Relaxed structures: Fm-3m NaF(100) on Pmc21 InGaN2(010) [wurtzite (10-10)]

5 cells of NaF(100) on 3 of InGaN2(010), with [011] along [100]; the film is strained by +3.9% and +1.7% in the plane and −0.8% along its normal. The learned potential PET-MAD placed the film on the substrate, for up to three pairs of terminations. DFT then relaxed up to 6 Å on each side of the interface, with the rest of the substrate held and the rest of the film rigid, and the same atoms of each slab alone.

The interface (40 F, 24 Ga, 24 In, 48 N and 40 Na atoms), relaxed in r2SCAN+rVV10:
176
Lattice="3.3411 0 0 0 16.349 0 0 0 53.76" pbc="T T F"
N 0.001 3.218 7.04
N 0.001 8.668 7.04
N 0.001 14.117 7.04
In 3.34 5.247 7.266
In 3.34 10.697 7.266
In 3.34 16.146 7.266
Ga 1.672 2.714 7.878
Ga 1.672 8.164 7.878
Ga 1.672 13.613 7.878
N 1.669 0.776 8.08
N 1.669 6.226 8.08
N 1.669 11.676 8.08
N 1.67 3.503 9.732
N 1.67 8.953 9.732
N 1.67 14.402 9.732
Ga 1.671 5.433 9.903
Ga 1.671 10.883 9.903
Ga 1.671 16.332 9.903
N 0 0.567 10.756
In 0 2.741 10.801
N 0 6.016 10.756
In 0 8.19 10.801
N 0 11.466 10.756
In 0 13.64 10.801
In 0 -0.001 12.837
In 0 5.449 12.837
In 0 10.898 12.837
N 0 3.278 12.903
N 0 8.728 12.903
N 0 14.177 12.903
Ga 1.671 2.717 13.812
Ga 1.671 8.167 13.812
Ga 1.671 13.617 13.812
N 1.671 0.774 13.911
N 1.671 6.223 13.911
N 1.671 11.673 13.911
N 1.671 3.499 15.589
N 1.671 8.948 15.589
N 1.671 14.398 15.589
Ga 1.671 5.442 15.687
Ga 1.671 10.892 15.687
Ga 1.671 16.341 15.687
N 0 0.553 16.596
N 0 6.003 16.596
N 0 11.453 16.596
In 0 2.724 16.662
In 0 8.173 16.662
In 0 13.623 16.662
In 0 -0.001 18.686
In 0 5.449 18.686
In 0 10.898 18.686
N 0 3.278 18.752
N 0 8.728 18.752
N 0 14.177 18.752
Ga 1.671 2.717 19.661
Ga 1.671 8.167 19.661
Ga 1.671 13.617 19.661
N 1.671 0.774 19.759
N 1.671 6.223 19.759
N 1.671 11.673 19.759
N 1.671 3.499 21.437
N 1.671 8.948 21.437
N 1.671 14.398 21.437
Ga 1.671 5.442 21.536
Ga 1.671 10.892 21.536
Ga 1.671 16.341 21.536
N 0 0.553 22.445
N 0 6.003 22.445
N 0 11.453 22.445
In 0 2.724 22.511
In 0 8.173 22.511
In 0 13.623 22.511
In 3.329 5.444 24.535
In 3.34 10.911 24.53
In 3.329 0.02 24.552
N 0.003 3.274 24.601
N 0.006 8.744 24.591
N 0.009 14.192 24.617
Ga 1.675 2.706 25.483
Ga 1.678 8.149 25.458
Ga 1.682 13.627 25.502
N 1.657 0.767 25.628
N 1.657 6.224 25.577
N 1.669 11.686 25.593
N 1.692 3.541 27.273
N 1.696 8.929 27.253
Ga 1.643 5.496 27.412
Ga 1.667 10.86 27.361
N 1.698 14.376 27.351
Ga 1.642 0.002 27.471
In 0.032 2.628 28.169
In 0.034 8.086 28.212
In 0.038 13.408 28.223
N 3.303 0.551 28.316
N 3.305 5.993 28.295
N 3.329 11.322 28.3
Na 1.651 10.996 30.261
F 0.253 3.022 30.395
F 0.259 8.983 30.355
F 0.376 13.282 30.481
Na 2.002 4.753 30.575
Na 2.056 1.173 30.655
Na 2.045 14.725 30.926
Na 1.967 7.542 30.979
F 0.393 16.133 31.143
F 0.33 6.128 31.175
F 1.938 11.102 32.703
Na 0.306 12.794 32.916
Na 0.321 2.97 33.029
Na 0.274 9.474 32.987
F 2.003 1.39 33.111
F 1.985 4.532 33.139
F 1.996 14.364 33.142
F 1.958 7.912 33.163
Na 0.329 16.099 33.242
Na 0.305 6.144 33.265
F 0.296 9.543 35.321
Na 1.968 11.137 35.316
F 0.304 12.719 35.303
Na 1.984 1.354 35.385
F 0.312 2.955 35.389
Na 1.979 4.553 35.397
F 0.305 6.237 35.44
Na 1.971 7.883 35.394
Na 1.981 14.376 35.377
F 0.314 16.029 35.428
F 1.976 1.323 37.651
Na 0.305 2.958 37.651
F 1.976 4.593 37.651
Na 0.305 6.228 37.651
F 1.976 7.862 37.651
Na 0.305 9.497 37.651
F 1.976 11.132 37.651
Na 0.305 12.767 37.651
F 1.976 14.402 37.651
Na 0.305 16.037 37.651
Na 1.976 1.323 39.906
F 0.305 2.958 39.906
Na 1.976 4.593 39.906
F 0.305 6.228 39.906
Na 1.976 7.862 39.906
F 0.305 9.497 39.906
Na 1.976 11.132 39.906
F 0.305 12.767 39.906
Na 1.976 14.402 39.906
F 0.305 16.037 39.906
F 1.976 1.323 42.161
Na 0.305 2.958 42.161
F 1.976 4.593 42.161
Na 0.305 6.228 42.161
F 1.976 7.862 42.161
Na 0.305 9.497 42.161
F 1.976 11.132 42.161
Na 0.305 12.767 42.161
F 1.976 14.402 42.161
Na 0.305 16.037 42.161
Na 1.982 1.326 44.433
F 0.312 2.961 44.43
Na 1.982 4.596 44.433
F 0.312 6.231 44.43
Na 1.982 7.866 44.433
F 0.312 9.501 44.43
Na 1.982 11.136 44.433
F 0.312 12.77 44.43
Na 1.982 14.405 44.433
F 0.312 16.04 44.43
F 1.978 1.321 46.719
Na 0.306 2.955 46.688
F 1.978 4.591 46.719
Na 0.306 6.225 46.688
F 1.978 7.861 46.719
Na 0.306 9.495 46.688
F 1.978 11.13 46.719
Na 0.306 12.765 46.688
F 1.978 14.4 46.719
Na 0.306 16.035 46.688

The strained slab of Fm-3m NaF(100) alone (40 F and 40 Na atoms), relaxed in r2SCAN+rVV10:
80
Lattice="3.3411 0 0 0 16.349 0 0 0 30.24" pbc="T T F"
Na 1.97 1.323 7.205
F 0.299 2.957 7.169
Na 1.968 4.591 7.204
F 0.3 6.226 7.172
Na 1.966 7.863 7.2
F 0.3 9.5 7.172
Na 1.974 11.136 7.205
F 0.309 12.768 7.174
Na 1.981 14.401 7.206
F 0.305 16.035 7.173
F 1.969 1.323 9.463
Na 0.296 2.956 9.458
F 1.968 4.593 9.462
Na 0.297 6.227 9.46
F 1.969 7.863 9.464
Na 0.299 9.498 9.461
F 1.973 11.136 9.466
Na 0.299 12.767 9.462
F 1.971 14.402 9.466
Na 0.292 16.034 9.46
Na 1.969 1.324 11.732
F 0.302 2.96 11.732
Na 1.969 4.591 11.732
F 0.302 6.227 11.734
Na 1.969 7.864 11.734
F 0.3 9.498 11.735
Na 1.97 11.132 11.734
F 0.301 12.769 11.734
Na 1.969 14.402 11.735
F 0.301 16.039 11.733
F 1.971 1.326 14.002
Na 0.301 2.961 14.002
F 1.971 4.596 14.002
Na 0.301 6.231 14.002
F 1.971 7.865 14.002
Na 0.301 9.5 14.002
F 1.971 11.135 14.002
Na 0.301 12.77 14.002
F 1.971 14.405 14.002
Na 0.301 16.04 14.002
Na 1.971 1.326 16.257
F 0.301 2.961 16.257
Na 1.971 4.596 16.257
F 0.301 6.231 16.257
Na 1.971 7.865 16.257
F 0.301 9.5 16.257
Na 1.971 11.135 16.257
F 0.301 12.77 16.257
Na 1.971 14.405 16.257
F 0.301 16.04 16.257
F 1.971 1.326 18.512
Na 0.301 2.961 18.512
F 1.971 4.596 18.512
Na 0.301 6.231 18.512
F 1.971 7.865 18.512
Na 0.301 9.5 18.512
F 1.971 11.135 18.512
Na 0.301 12.77 18.512
F 1.971 14.405 18.512
Na 0.301 16.04 18.512
Na 1.978 1.329 20.785
F 0.307 2.964 20.781
Na 1.978 4.599 20.785
F 0.307 6.234 20.781
Na 1.978 7.869 20.785
F 0.307 9.504 20.781
Na 1.978 11.139 20.785
F 0.307 12.773 20.781
Na 1.978 14.408 20.785
F 0.307 16.043 20.781
Na 0.301 2.958 23.039
Na 0.301 6.228 23.039
Na 0.301 9.498 23.039
Na 0.301 12.768 23.039
Na 0.301 16.038 23.039
F 1.974 1.324 23.071
F 1.974 4.594 23.071
F 1.974 7.864 23.071
F 1.974 11.133 23.071
F 1.974 14.403 23.071

The interface (40 F, 24 Ga, 24 In, 48 N and 40 Na atoms), relaxed in r2SCAN+rVV10:
176
Lattice="3.3411 0 0 0 16.349 0 0 0 53.76" pbc="T T F"
N 1.67 3.511 6.942
N 1.67 8.96 6.942
N 1.67 14.41 6.942
Ga 1.668 5.277 7.308
Ga 1.668 10.726 7.308
Ga 1.668 16.176 7.308
N 3.338 0.595 7.891
In 0.001 2.744 7.889
N 3.338 6.044 7.891
In 0.001 8.194 7.889
N 3.338 11.494 7.891
In 0.001 13.643 7.889
In 3.338 5.421 10.043
In 3.338 10.87 10.043
In 3.338 16.32 10.043
N 3.34 3.261 10.053
N 3.34 8.711 10.053
N 3.34 14.161 10.053
Ga 1.67 2.728 10.955
Ga 1.67 8.178 10.955
Ga 1.67 13.627 10.955
N 1.668 0.78 11.065
N 1.668 6.23 11.065
N 1.668 11.679 11.065
N 1.671 3.499 12.744
N 1.671 8.948 12.744
N 1.671 14.398 12.744
Ga 1.671 5.442 12.843
Ga 1.671 10.892 12.843
Ga 1.671 16.341 12.843
N 0 0.553 13.752
In 0 2.724 13.818
N 0 6.003 13.752
In 0 8.173 13.818
N 0 11.453 13.752
In 0 13.623 13.818
In 0 -0.001 15.841
In 0 5.449 15.841
In 0 10.898 15.841
N 0 3.278 15.907
N 0 8.728 15.907
N 0 14.177 15.907
Ga 1.671 2.717 16.816
Ga 1.671 8.167 16.816
Ga 1.671 13.617 16.816
N 1.671 0.774 16.915
N 1.671 6.223 16.915
N 1.671 11.673 16.915
N 1.671 3.499 18.593
N 1.671 8.948 18.593
N 1.671 14.398 18.593
Ga 1.671 5.442 18.691
Ga 1.671 10.892 18.691
Ga 1.671 16.341 18.691
N 0 0.553 19.6
N 0 6.003 19.6
N 0 11.453 19.6
In 0 2.724 19.666
In 0 8.173 19.666
In 0 13.623 19.666
In 0 -0.001 21.69
In 0 5.449 21.69
In 0 10.898 21.69
N 0 3.278 21.756
N 0 8.728 21.756
N 0 14.177 21.756
Ga 1.671 2.717 22.664
Ga 1.671 8.167 22.664
Ga 1.671 13.617 22.664
N 1.671 0.774 22.763
N 1.671 6.223 22.763
N 1.671 11.673 22.763
N 1.671 14.409 24.439
Ga 1.671 0.006 24.523
N 1.672 3.498 24.461
Ga 1.671 5.45 24.548
N 1.671 8.932 24.453
Ga 1.67 10.88 24.536
N 0 0.581 25.391
N 3.341 11.438 25.412
In 0.001 2.741 25.543
N 0 5.98 25.45
In 0.001 8.148 25.52
In 0.001 13.588 25.467
In 0.001 16.332 27.449
In 3.338 10.963 27.548
In 3.34 5.415 27.584
N 0.002 8.797 27.642
N 0.002 14.191 27.579
N 0.003 3.227 27.736
Ga 1.673 8.072 28.322
Ga 1.673 13.545 28.318
Ga 1.674 2.462 28.454
N 1.669 6.237 28.538
N 1.671 0.602 28.583
N 1.668 11.71 28.571
F 1.68 14.37 30.246
F 1.681 8.559 30.312
Na 3.334 16.287 30.35
F 1.685 2.692 30.414
Na 0.017 6.768 30.653
Na 0.016 10.154 30.706
Na 0.016 4.026 30.934
Na 0.015 12.876 30.884
F 1.688 5.418 31.262
F 1.688 11.492 31.32
F 0.012 0.225 32.72
Na 1.683 1.967 32.943
Na 1.684 14.932 33.06
F 0.013 3.515 33.185
F 0.016 6.912 33.249
Na 1.687 8.46 33.201
F 0.014 13.396 33.185
Na 1.685 5.271 33.334
F 0.016 9.999 33.275
Na 1.686 11.637 33.368
Na 0.012 0.29 35.399
F 1.684 1.865 35.368
Na 0.014 3.525 35.444
F 1.685 15.04 35.39
F 1.685 5.168 35.52
Na 0.016 6.849 35.494
F 1.686 8.455 35.51
Na 0.016 10.054 35.505
F 1.685 11.75 35.536
Na 0.014 13.381 35.462
F 0.014 0.285 37.741
Na 1.684 1.92 37.741
F 0.014 3.555 37.741
Na 1.684 5.19 37.741
F 0.014 6.825 37.741
Na 1.684 8.46 37.741
F 0.014 10.095 37.741
Na 1.684 11.73 37.741
F 0.014 13.365 37.741
Na 1.684 14.999 37.741
Na 0.014 0.285 39.995
F 1.684 1.92 39.995
Na 0.014 3.555 39.995
F 1.684 5.19 39.995
Na 0.014 6.825 39.995
F 1.684 8.46 39.995
Na 0.014 10.095 39.995
F 1.684 11.73 39.995
Na 0.014 13.365 39.995
F 1.684 14.999 39.995
F 0.014 0.285 42.25
Na 1.684 1.92 42.25
F 0.014 3.555 42.25
Na 1.684 5.19 42.25
F 0.014 6.825 42.25
Na 1.684 8.46 42.25
F 0.014 10.095 42.25
Na 1.684 11.73 42.25
F 0.014 13.365 42.25
Na 1.684 14.999 42.25
Na 0.02 0.289 44.523
F 1.691 1.924 44.519
Na 0.02 3.559 44.523
F 1.691 5.194 44.519
Na 0.02 6.828 44.523
F 1.691 8.463 44.519
Na 0.02 10.098 44.523
F 1.691 11.733 44.519
Na 0.02 13.368 44.523
F 1.691 15.003 44.519
F 0.016 0.284 46.809
Na 1.685 1.918 46.778
F 0.016 3.554 46.809
Na 1.685 5.188 46.778
F 0.016 6.823 46.809
Na 1.685 8.458 46.778
F 0.016 10.093 46.809
Na 1.685 11.727 46.778
F 0.016 13.363 46.809
Na 1.685 14.997 46.778
